Relaxed structures from a DFT study of these cases:
- an O vacancy near the interface of amorphous Al2O3 on amorphous InGaZnO4
- an O vacancy with added F near the interface of amorphous Al2O3 on amorphous InGaZnO4

They can include metastable forms and reference structures, such as a clean host or a free molecule. Learned potentials proposed many of the starting structures, and made any amorphous part.

A periodic cell (Al52FGa20In20O158Zn20, charge -1), relaxed in r2SCAN:
271
Lattice="11 0 0 0 11 0 0 0 25.6374" pbc="T T T"
Ga 8.314 3.711 0.248
O 7.535 9.447 0.237
O 0.23 9.882 0.248
In 2.546 3.93 0.49
Zn 6.851 0.194 0.689
Zn 3.487 0.51 0.653
O 5.674 7.188 0.688
Ga 5.671 5.289 1.075
O 8.928 5.3 1.101
In 10.901 6.098 1.138
In 3.537 7.49 1.108
O 1.337 7.683 1.149
In 9.366 9.047 1.068
O 5.785 3.192 1.188
O 3.813 5.365 1.321
O 3.022 2.171 1.633
O 9.055 2.645 1.601
Zn 10.965 2.856 1.613
O 3.303 9.795 1.608
O 0.366 0.929 1.724
Zn 1.425 9.623 1.84
O 0.891 4.449 2.183
O 5.788 0.257 2.375
O 8.77 10.554 2.495
Ga 5.788 2.09 2.585
O 9.615 7.51 2.553
O 6.37 5.539 2.87
Zn 8.423 5.774 2.945
Ga 10.344 0.279 3.091
O 4.268 7.685 3.11
Ga 2.821 2.007 3.435
Zn 8.84 2.862 3.496
O 0.381 9.707 3.509
In 4.248 9.867 3.496
O 1.052 6.707 3.737
O 7.149 2.065 3.832
O 4.576 2.661 3.893
Zn 4.974 4.67 3.975
Ga 1.321 4.862 3.967
Ga 10.717 7.955 3.977
O 2.881 0.348 4.169
In 7.364 10.896 4.154
O 9.332 4.534 4.263
Zn 2.866 7.108 4.326
In 6.017 7.305 4.294
O 1.618 2.998 4.365
O 10.09 1.448 4.489
O 6.005 9.37 4.472
O 3.194 5.171 4.563
O 7.903 6.888 5.033
Zn 1.575 10.172 5.049
O 2.95 8.835 5.155
Ga 5.709 2.409 5.508
O 6.165 4.217 5.533
O 8.748 10.057 5.516
Zn 0.106 2.946 5.657
O 10.637 8.117 5.778
O 0.837 4.903 5.906
O 6.578 0.88 5.959
In 8.273 4.98 5.974
O 5.031 6.824 6.127
In 2.781 4.038 6.378
In 9.757 0.545 6.508
O 4.136 2.323 6.588
In 8.652 8.23 6.615
Zn 0.288 6.538 6.745
O 0.81 10.743 6.743
O 9.705 2.634 7.021
In 3.89 8.314 6.958
Zn 2.736 0.927 7.105
O 1.482 2.513 7.168
O 4.142 10.413 7.334
Zn 5.642 5.4 7.372
O 9.402 6.3 7.394
O 1.739 7.694 7.622
In 6.353 10.841 7.71
O 7.422 4.441 7.807
O 7.028 8.823 7.825
Ga 0.803 9.299 7.923
O 3.99 4.515 8.012
O 8.434 0.422 8.177
In 8.091 2.568 8.528
Ga 4.408 2.728 8.546
O 6.077 1.9 8.652
O 10.113 9.062 8.66
In 0.26 3.067 8.798
Zn 8.535 5.536 9.036
O 3.318 1.194 9.121
O 4.203 8.35 9.065
O 5.933 6.128 9.252
Ga 3.875 10.243 9.252
O 1.953 9.781 9.361
O 10.931 1.141 9.548
O 9.458 3.832 9.632
Zn 2.27 7.621 9.585
In 6.316 8.158 9.688
O 5.688 10.441 9.845
O 1.729 3.92 9.974
In 9.35 10.947 10.041
Zn 1.63 0.538 10.111
O 8.336 7.08 10.241
Ga 9.997 7.932 10.188
Ga 4.721 5.297 10.344
O 4.562 3.432 10.367
O 0.507 6.955 10.381
Zn 6.102 1.341 10.588
O 8.067 1.549 10.6
O 3.228 6.427 10.758
Ga 2.897 3.011 11.168
O 9.77 9.398 11.356
In 1.268 5.372 11.582
O 2.196 1.409 11.684
In 9.25 2.879 11.704
O 3.444 9.387 11.821
O 5.946 8.488 11.917
O 5.467 5.939 12.002
Zn 7.561 6.291 11.988
Ga 4.266 7.535 11.972
O 0.028 3.714 12.202
O 5.231 1.301 12.28
O 8.142 4.53 12.359
Zn 5.063 10.376 12.383
O 2.871 4.24 12.504
O 10.149 1.102 12.755
Ga 0.98 1.276 13.048
O 8.354 7.758 13.219
Ga 9.832 8.966 13.183
Ga 2.331 9.123 13.308
Zn 4.324 4.972 13.428
O 0.586 8.296 13.408
O 3.3 7.336 13.495
O 0.687 5.648 13.64
Ga 5.929 2.128 13.743
O 7.793 2.219 13.792
Ga 6.733 8.444 13.75
O 1.57 10.764 13.893
Al 0.164 4.019 13.981
Al 7.861 4.07 14.043
O 6.371 10.232 13.965
O 5.91 3.961 14.052
O 1.086 2.552 14.316
O 9.566 3.855 14.74
Al 0.705 7.021 14.665
O 9.53 9.952 14.693
In 9.337 1.084 14.771
O 7.587 5.554 15.025
O 3.171 9.247 15.044
O 5.782 7.476 15.078
O 5.32 1.444 15.388
O 4.131 5.692 15.362
Al 3.716 7.536 15.359
O 10.262 7.284 15.625
Al 2.022 10.445 15.63
Al 6.223 10.909 15.613
Al 5.872 5.53 15.661
O 2.028 6.817 15.764
O 3.097 3.416 15.859
Al 8.703 6.521 16.039
Al 1.459 2.524 16.085
O 0.719 4.287 16.122
Al 2.496 5.078 16.117
O 7.812 0.362 16.25
Al 9.874 8.992 16.219
O 2.29 0.995 16.321
O 10.578 1.887 16.42
O 8.184 8.224 16.37
O 0.577 9.652 16.355
Al 4.585 2.727 16.479
O 5.562 9.577 16.47
Al 9.932 3.671 16.586
O 5.781 4.026 16.731
Al 6.462 8.095 16.848
O 8.233 2.974 16.897
O 9.038 5.226 17.2
O 6.663 6.284 17.288
O 4.045 7.755 17.317
Al 7.323 4.371 17.53
Al 8.08 1.407 17.61
O 2.843 10.156 17.734
O 2.537 5.263 17.884
Al 4.464 9.503 17.92
O 4.209 2.008 18.014
O 1.542 2.57 18.069
Al 1.117 9.57 18.051
Al 2.656 1.025 18.181
Al 2.821 6.942 18.348
O 10.151 9.086 18.384
O 10.316 3.507 18.471
O 5.558 10.841 18.537
Al 10.912 1.8 18.621
F 6.811 1.904 18.644
Al 1.177 4.315 18.64
O 1.371 7.927 18.568
O 9.324 0.828 18.693
O 6.561 8.385 18.661
O 0.87 0.179 18.804
O 0.117 5.726 18.98
Al 7.157 6.727 19.102
Al 9.432 5.036 19.196
Al 10.672 7.432 19.235
O 7.459 4.717 19.273
O 8.905 6.844 19.307
Al 5.124 1.388 19.433
Al 9.428 10.272 19.541
O 4.417 9.153 19.837
Al 6.233 9.813 19.852
O 3.298 0.785 19.977
O 3.43 6.674 19.998
O 1.873 4.175 20.347
O 0.405 1.889 20.432
O 5.939 6.366 20.373
O 7.938 10.014 20.363
O 5.759 2.906 20.552
Al 0.908 0.173 20.682
Al 6.091 4.64 20.811
Al 4.777 7.675 20.835
O 1.903 9.66 20.839
O 5.816 0.43 20.896
O 9.677 4.671 20.939
O 0.011 7.498 20.98
Al 3.566 10.295 20.954
O 10.343 10.385 21.022
Al 2.875 5.43 21.089
Al 1.255 2.959 21.477
O 6.164 8.747 21.544
Al 6.535 1.823 21.739
Al 10.949 5.775 21.744
O 4.303 4.641 21.774
Al 1.569 8.1 21.782
O 1.703 6.239 22.131
O 3.506 8.198 22.076
Al 7.609 9.591 22.068
O 8.204 2.308 22.275
O 7.14 4.818 22.329
Al 8.84 4.148 22.439
O 0.97 0.408 22.499
O 2.645 2.42 22.518
O 0.357 3.919 22.617
O 3.86 10.888 22.703
Al 10.573 10.187 22.818
Al 4.104 3.325 22.924
O 9.049 9.028 22.935
O 7.125 0.033 23.143
O 9.748 5.956 23.052
O 5.56 2.307 23.167
Al 2.442 0.8 23.273
O 0.716 8.815 23.286
Al 6.554 5.742 23.73
O 5.033 6.502 23.667
Al 4.101 7.939 23.685
Al 5.359 10.85 23.695
Al 8.416 1.327 23.777
Al 9.249 7.445 23.755
O 9.929 0.434 24.141
O 9.262 3.653 24.226
O 7.564 7.143 24.222
Al 0.043 3.892 24.314
O 5.317 9.155 24.274
O 4.027 3.446 24.694
O 2.784 8.046 24.813
O 2.095 0.481 24.933
Al 0.995 8.372 25.026
Al 5.674 2.619 25.051
O 6.642 4.58 25.115
O 5.148 0.776 25.23
O 7.46 1.901 25.185
O 0.967 5.095 25.207
O 10.224 7.637 25.236
Al 6.508 8.201 25.188
O 0.518 2.523 25.321
Al 0.378 0.704 25.467

A periodic cell (Al52FGa20In20O158Zn20, charge -1), relaxed in r2SCAN:
271
Lattice="11 0 0 0 11 0 0 0 25.6374" pbc="T T T"
O 7.594 9.503 0.225
O 0.289 9.929 0.265
Ga 8.323 3.828 0.386
In 2.635 3.944 0.454
Zn 6.926 0.257 0.643
Zn 3.584 0.534 0.631
O 5.742 7.257 0.7
In 3.601 7.538 1.05
Ga 5.724 5.351 1.073
O 1.412 7.729 1.131
In 9.417 9.102 1.062
O 5.868 3.255 1.172
O 8.972 5.396 1.186
In 10.972 6.161 1.179
O 3.866 5.41 1.275
O 3.123 2.2 1.622
O 9.127 2.707 1.646
Zn 0.03 2.912 1.645
O 3.362 9.829 1.587
O 0.437 0.989 1.755
Zn 1.489 9.64 1.85
O 0.955 4.495 2.191
O 5.841 0.295 2.347
O 8.83 10.609 2.491
Ga 5.821 2.129 2.56
O 9.671 7.59 2.566
O 6.396 5.568 2.881
Zn 8.474 5.866 3.035
Ga 10.401 0.318 3.101
O 4.295 7.709 3.083
Ga 2.86 2.029 3.416
Zn 8.868 2.886 3.535
O 0.441 9.75 3.519
In 4.301 9.889 3.47
O 1.059 6.731 3.731
O 7.172 2.093 3.828
O 4.61 2.687 3.883
Zn 4.999 4.692 3.977
Ga 1.351 4.881 3.977
Ga 10.761 8.014 3.997
O 2.938 0.368 4.147
In 7.4 10.923 4.127
O 9.374 4.547 4.308
Zn 2.883 7.13 4.267
In 6.032 7.322 4.285
O 1.654 3.006 4.362
O 6.05 9.385 4.447
O 10.124 1.468 4.511
O 3.216 5.195 4.568
O 7.935 6.882 4.997
Zn 1.645 10.216 5.05
O 2.976 8.839 5.136
Ga 5.715 2.411 5.5
O 6.173 4.221 5.544
O 8.77 10.061 5.5
Zn 0.115 2.961 5.657
O 10.656 8.127 5.801
O 6.585 0.88 5.939
O 0.856 4.902 5.9
In 8.27 4.975 5.992
O 5.07 6.824 6.125
In 2.793 4.028 6.372
In 9.775 0.543 6.511
O 4.14 2.315 6.586
In 8.662 8.232 6.606
Zn 0.279 6.519 6.743
O 0.831 10.739 6.735
In 3.877 8.281 6.942
O 9.71 2.63 7.037
Zn 2.729 0.924 7.109
O 1.483 2.516 7.173
O 4.138 10.388 7.311
Zn 5.639 5.384 7.375
O 9.395 6.291 7.4
O 1.737 7.662 7.612
In 6.345 10.812 7.67
O 7.415 4.422 7.818
O 7.025 8.797 7.8
Ga 0.797 9.272 7.888
O 3.986 4.498 8.026
O 8.423 0.402 8.157
In 8.072 2.543 8.53
Ga 4.395 2.704 8.559
O 10.105 9.032 8.631
O 6.059 1.87 8.652
In 0.23 3.035 8.799
Zn 8.531 5.503 9.048
O 4.182 8.312 9.048
O 3.31 1.157 9.114
Ga 3.86 10.206 9.218
O 5.912 6.103 9.26
O 1.939 9.747 9.339
O 10.931 1.089 9.507
Zn 2.236 7.581 9.579
O 9.429 3.796 9.657
In 6.294 8.135 9.666
O 5.684 10.379 9.8
O 1.668 3.893 10.006
In 9.342 10.918 10.018
Zn 1.627 0.498 10.108
O 8.306 7.06 10.232
Ga 9.974 7.896 10.154
Ga 4.679 5.272 10.328
O 4.51 3.409 10.381
O 0.47 6.906 10.377
Zn 6.09 1.242 10.56
O 8.042 1.497 10.587
O 3.19 6.39 10.749
Ga 2.85 2.998 11.193
O 9.749 9.359 11.322
In 1.163 5.307 11.611
O 2.15 1.386 11.686
In 9.175 2.818 11.745
O 3.37 9.337 11.811
O 5.885 8.47 11.94
O 5.428 5.91 12.002
Zn 7.522 6.27 11.982
Ga 4.215 7.492 11.956
O 5.181 1.209 12.227
O 10.948 3.636 12.266
O 8.108 4.518 12.377
Zn 4.97 10.312 12.407
O 2.808 4.228 12.533
O 10.089 1.016 12.754
Ga 0.911 1.233 13.032
Ga 9.783 8.947 13.141
O 8.292 7.749 13.206
Ga 2.268 9.077 13.306
Zn 4.325 4.895 13.418
O 0.523 8.255 13.422
O 3.245 7.309 13.479
O 0.507 5.608 13.629
Ga 5.898 2.027 13.676
O 7.754 2.159 13.723
Ga 6.679 8.426 13.758
O 1.536 10.724 13.883
O 5.856 3.838 14.002
Al 7.741 4.038 14.035
O 6.235 10.181 14.044
Al 0.051 3.969 14.071
O 0.992 2.485 14.319
Al 0.603 6.964 14.663
O 9.482 9.913 14.653
In 9.27 1.046 14.798
O 9.412 3.74 14.829
O 7.474 5.562 15
O 3.121 9.202 15.065
O 5.717 7.563 15.174
O 5.274 1.429 15.347
O 4.115 5.665 15.333
Al 3.637 7.475 15.303
Al 1.965 10.415 15.626
O 1.964 6.749 15.714
O 10.187 7.218 15.663
Al 6.156 10.916 15.662
O 3.057 3.383 15.819
Al 5.827 5.624 15.779
O 0.651 4.253 16.034
Al 1.396 2.499 16.067
Al 2.432 5.027 16.075
Al 8.606 6.474 16.071
O 7.78 0.325 16.209
Al 9.824 8.961 16.157
O 2.242 0.977 16.292
O 8.149 8.231 16.348
O 0.503 9.63 16.34
O 10.54 1.863 16.447
Al 4.568 2.727 16.407
Al 9.791 3.537 16.663
O 5.741 4.052 16.748
O 5.487 9.697 16.721
Al 6.465 8.172 16.881
O 8.902 5.096 17.179
O 8.058 2.76 17.272
O 6.65 6.339 17.314
O 3.946 7.62 17.276
Al 7.256 4.271 17.633
O 2.746 10.135 17.666
Al 7.85 1.104 17.823
O 2.493 5.181 17.849
Al 4.197 9.266 17.838
O 4.262 1.919 17.923
O 1.521 2.563 18.038
Al 1.013 9.555 18.048
Al 2.618 1.03 18.133
Al 2.729 6.839 18.339
O 10.18 9.042 18.448
O 10.298 3.48 18.492
O 6.374 0.443 18.554
O 9.38 0.653 18.563
Al 10.862 1.742 18.59
O 1.374 7.92 18.551
Al 1.137 4.27 18.657
O 6.626 8.44 18.657
O 0.886 0.176 18.801
O 0.096 5.716 18.878
Al 7.166 6.762 19.113
Al 9.427 5.021 19.202
Al 10.679 7.409 19.23
O 7.445 4.728 19.332
O 8.914 6.82 19.27
Al 5.077 1.501 19.479
O 4.5 9.297 19.626
Al 9.463 10.239 19.596
Al 6.339 9.943 19.739
O 3.281 0.882 19.883
O 3.416 6.704 19.961
O 5.903 6.377 20.31
F 7.902 1.457 20.379
O 0.425 1.906 20.409
O 1.851 4.229 20.368
O 7.991 9.87 20.385
O 5.794 2.867 20.456
Al 0.964 0.196 20.682
Al 4.806 7.748 20.738
O 5.525 0.294 20.826
Al 6.099 4.637 20.793
O 2.047 9.753 20.848
O 9.746 4.747 20.941
Al 3.753 10.473 20.924
O 0.078 7.493 20.967
O 10.416 10.378 21.04
Al 2.91 5.466 21.105
Al 1.25 2.973 21.486
O 6.136 8.739 21.504
Al 6.796 1.687 21.685
O 4.351 4.632 21.727
Al 0.02 5.808 21.785
Al 1.638 8.178 21.764
O 3.567 8.212 22.006
Al 7.581 9.575 22.076
O 1.761 6.282 22.168
O 7.154 4.938 22.299
Al 8.864 4.296 22.431
O 0.971 0.485 22.506
O 2.675 2.447 22.496
O 8.291 2.558 22.484
O 0.38 3.949 22.654
O 3.853 10.926 22.737
Al 10.582 10.266 22.844
O 7.058 0.105 22.895
Al 4.187 3.288 22.864
O 9.061 9.098 22.981
O 5.644 2.286 23.079
O 9.758 5.966 23.082
Al 2.454 0.833 23.28
O 0.742 8.876 23.269
Al 4.164 8.029 23.629
Al 5.409 10.958 23.63
Al 6.564 5.815 23.723
O 5.036 6.553 23.713
Al 9.283 7.498 23.771
Al 8.789 1.843 23.991
O 10.039 0.585 24.232
O 7.592 7.205 24.207
O 5.388 9.235 24.234
O 9.39 3.627 24.41
Al 0.158 3.954 24.368
O 4.12 3.461 24.639
O 2.841 8.14 24.767
O 2.159 0.508 24.947
Al 5.76 2.649 25.002
Al 1.052 8.43 25.009
O 6.726 4.66 25.113
O 5.228 0.831 25.208
O 7.524 1.971 25.237
O 1.048 5.185 25.226
O 10.28 7.679 25.236
Al 6.548 8.275 25.178
O 0.698 2.6 25.37
Al 0.476 0.758 25.517

A periodic cell (Al52FGa20In20O158Zn20, charge -1), relaxed in r2SCAN:
271
Lattice="11 0 0 0 11 0 0 0 25.6374" pbc="T T T"
O 7.596 9.508 0.209
Ga 8.37 3.787 0.265
O 0.276 9.919 0.252
In 2.639 3.958 0.433
Zn 3.545 0.543 0.618
Zn 6.855 0.22 0.661
O 5.732 7.275 0.655
In 3.603 7.549 1.042
Ga 5.734 5.364 1.061
O 8.966 5.364 1.146
O 1.417 7.718 1.112
In 9.407 9.088 1.064
O 5.841 3.245 1.182
O 3.874 5.419 1.246
In 10.961 6.144 1.155
O 3.075 2.216 1.604
O 9.106 2.693 1.598
Zn 0.018 2.901 1.609
O 3.352 9.839 1.583
O 0.407 0.972 1.732
Zn 1.476 9.649 1.836
O 0.935 4.484 2.185
O 5.824 0.291 2.364
O 8.819 10.584 2.505
Ga 5.833 2.128 2.57
O 9.663 7.565 2.556
O 6.392 5.581 2.867
Zn 8.466 5.832 2.988
Ga 10.39 0.312 3.096
O 4.297 7.714 3.076
Ga 2.85 2.035 3.405
Zn 8.869 2.891 3.486
O 0.431 9.74 3.511
In 4.288 9.893 3.472
O 1.064 6.731 3.72
O 7.183 2.088 3.829
O 4.605 2.682 3.877
Zn 4.999 4.692 3.966
Ga 1.346 4.881 3.967
Ga 10.753 8.001 3.986
O 2.915 0.371 4.132
In 7.396 10.92 4.14
O 9.357 4.544 4.289
Zn 2.884 7.132 4.263
In 6.029 7.327 4.291
O 1.657 3.011 4.37
O 10.12 1.47 4.503
O 6.036 9.39 4.458
O 3.216 5.196 4.556
O 7.923 6.886 5.011
Zn 1.628 10.213 5.047
O 2.97 8.842 5.136
Ga 5.704 2.415 5.505
O 6.166 4.222 5.535
O 8.762 10.066 5.517
Zn 0.11 2.966 5.655
O 10.647 8.123 5.79
O 6.577 0.887 5.945
O 0.852 4.909 5.893
In 8.267 4.976 5.983
O 5.059 6.829 6.129
In 2.789 4.03 6.364
In 9.771 0.554 6.511
O 4.133 2.315 6.589
In 8.657 8.229 6.605
Zn 0.279 6.527 6.742
O 0.827 10.741 6.741
In 3.872 8.291 6.945
O 9.707 2.639 7.039
Zn 2.721 0.929 7.12
O 1.477 2.524 7.179
O 4.133 10.395 7.321
Zn 5.634 5.391 7.379
O 9.395 6.293 7.402
O 1.73 7.675 7.623
In 6.346 10.819 7.677
O 7.412 4.43 7.814
O 7.03 8.804 7.812
Ga 0.797 9.286 7.911
O 3.982 4.501 8.02
O 8.423 0.415 8.163
In 8.07 2.553 8.539
Ga 4.393 2.713 8.564
O 6.057 1.878 8.664
O 10.108 9.045 8.66
In 0.226 3.044 8.808
Zn 8.529 5.513 9.049
O 3.309 1.166 9.124
O 4.184 8.318 9.053
Ga 3.862 10.212 9.229
O 5.916 6.107 9.27
O 1.942 9.757 9.357
O 10.93 1.101 9.528
Zn 2.243 7.581 9.588
O 9.423 3.803 9.667
In 6.297 8.141 9.674
O 5.687 10.383 9.809
O 1.661 3.905 10.019
In 9.342 10.918 10.02
Zn 1.629 0.51 10.123
Ga 9.978 7.907 10.185
Ga 4.688 5.281 10.348
O 8.31 7.064 10.25
O 4.507 3.419 10.387
O 0.477 6.919 10.401
Zn 6.091 1.247 10.572
O 8.045 1.499 10.602
O 3.202 6.402 10.764
Ga 2.848 3.01 11.2
O 9.746 9.373 11.351
In 1.164 5.315 11.629
O 2.143 1.403 11.702
In 9.174 2.816 11.769
O 3.39 9.348 11.823
O 5.439 5.918 12.019
Zn 7.536 6.276 12.005
Ga 4.23 7.501 11.973
O 5.901 8.482 11.971
O 5.195 1.21 12.248
O 10.943 3.648 12.288
O 8.11 4.519 12.404
Zn 4.994 10.315 12.437
O 2.814 4.241 12.541
O 10.08 1.028 12.804
Ga 0.904 1.251 13.05
O 8.308 7.755 13.239
Ga 9.79 8.97 13.176
Ga 2.279 9.087 13.309
Zn 4.334 4.897 13.433
O 0.532 8.27 13.439
O 3.252 7.321 13.493
Ga 5.903 2.024 13.704
O 0.523 5.617 13.653
O 7.758 2.163 13.769
Ga 6.697 8.44 13.79
O 1.543 10.735 13.882
O 5.856 3.837 14.019
Al 0.052 3.981 14.092
Al 7.74 4.039 14.063
O 6.272 10.199 14.085
O 1 2.502 14.337
Al 0.623 6.98 14.679
O 9.485 9.915 14.705
In 9.256 1.043 14.861
O 9.418 3.763 14.859
O 7.474 5.565 15.029
O 3.138 9.219 15.072
O 5.727 7.57 15.197
O 4.121 5.677 15.347
Al 3.653 7.491 15.315
O 5.282 1.432 15.379
Al 1.972 10.427 15.615
O 1.982 6.767 15.734
O 10.213 7.223 15.687
Al 6.189 10.935 15.712
O 3.064 3.393 15.831
Al 5.829 5.642 15.807
Al 1.406 2.51 16.082
O 0.665 4.266 16.066
Al 2.442 5.04 16.088
Al 8.637 6.471 16.068
Al 9.843 8.96 16.213
O 7.787 0.357 16.306
O 2.243 0.978 16.303
O 0.533 9.628 16.349
Al 4.573 2.738 16.424
O 8.164 8.214 16.372
O 10.553 1.876 16.475
Al 9.786 3.547 16.69
O 5.512 9.692 16.739
O 5.741 4.064 16.768
Al 6.486 8.175 16.913
O 8.904 5.114 17.205
O 8.06 2.781 17.302
O 3.969 7.637 17.303
O 6.629 6.348 17.356
Al 7.256 4.293 17.652
O 2.774 10.141 17.692
O 4.241 1.935 17.939
O 2.512 5.191 17.863
Al 4.229 9.285 17.859
Al 7.833 1.159 17.961
Al 2.622 1.02 18.139
O 1.534 2.561 18.053
Al 1.052 9.55 18.051
Al 2.758 6.845 18.357
O 10.181 9.019 18.412
O 10.304 3.477 18.508
O 6.312 0.425 18.578
O 9.406 0.635 18.572
Al 10.87 1.74 18.579
O 1.387 7.91 18.552
Al 1.153 4.27 18.656
O 6.675 8.462 18.695
O 0.901 0.174 18.8
O 0.102 5.699 18.904
Al 7.188 6.767 19.134
Al 9.431 5.003 19.246
Al 10.695 7.392 19.225
O 8.931 6.815 19.309
O 7.433 4.743 19.355
Al 5.032 1.489 19.488
Al 9.488 10.21 19.573
O 4.534 9.325 19.656
Al 6.354 9.959 19.783
O 3.328 0.825 19.903
O 3.452 6.717 19.983
F 7.84 1.784 20.057
O 0.438 1.903 20.411
O 5.697 2.922 20.434
O 1.885 4.231 20.36
O 5.935 6.411 20.352
O 8.008 10.026 20.422
Al 0.949 0.194 20.68
Al 6.092 4.673 20.802
Al 4.837 7.766 20.759
O 2.008 9.731 20.815
O 5.649 0.37 20.913
O 9.736 4.692 20.976
O 0.093 7.485 20.95
O 10.426 10.345 21.024
Al 3.699 10.391 20.965
Al 2.929 5.467 21.115
Al 6.779 1.807 21.493
Al 1.264 2.985 21.473
O 6.184 8.789 21.484
O 4.362 4.642 21.762
Al 0.03 5.796 21.785
Al 1.628 8.165 21.751
O 3.595 8.322 21.982
Al 7.629 9.575 22.09
O 1.792 6.311 22.159
O 7.142 4.877 22.318
O 8.265 2.447 22.412
O 0.968 0.457 22.499
O 2.678 2.428 22.471
Al 8.861 4.224 22.489
O 0.447 3.99 22.64
O 3.838 10.933 22.73
Al 4.199 3.244 22.837
Al 10.601 10.218 22.828
O 9.091 9.054 22.948
O 7.23 0.091 23.05
O 5.622 2.153 23.034
O 9.791 6.02 23.037
Al 2.435 0.835 23.279
O 0.762 8.855 23.262
Al 5.428 0.101 23.569
O 5.068 6.645 23.634
Al 4.183 8.121 23.617
Al 6.555 5.818 23.713
Al 8.447 1.344 23.782
Al 9.292 7.483 23.774
O 9.964 0.463 24.163
O 7.598 7.198 24.202
O 5.425 9.319 24.182
O 9.336 3.82 24.287
Al 0.107 3.955 24.336
O 4.13 3.445 24.605
O 2.86 8.178 24.759
O 2.116 0.529 24.941
Al 5.754 2.669 25.043
Al 1.058 8.425 25.006
O 6.673 4.645 25.096
Al 6.542 8.298 25.131
O 5.205 0.855 25.219
O 7.511 1.955 25.181
O 1.052 5.145 25.219
O 10.282 7.673 25.241
O 0.564 2.567 25.319
Al 0.405 0.745 25.479
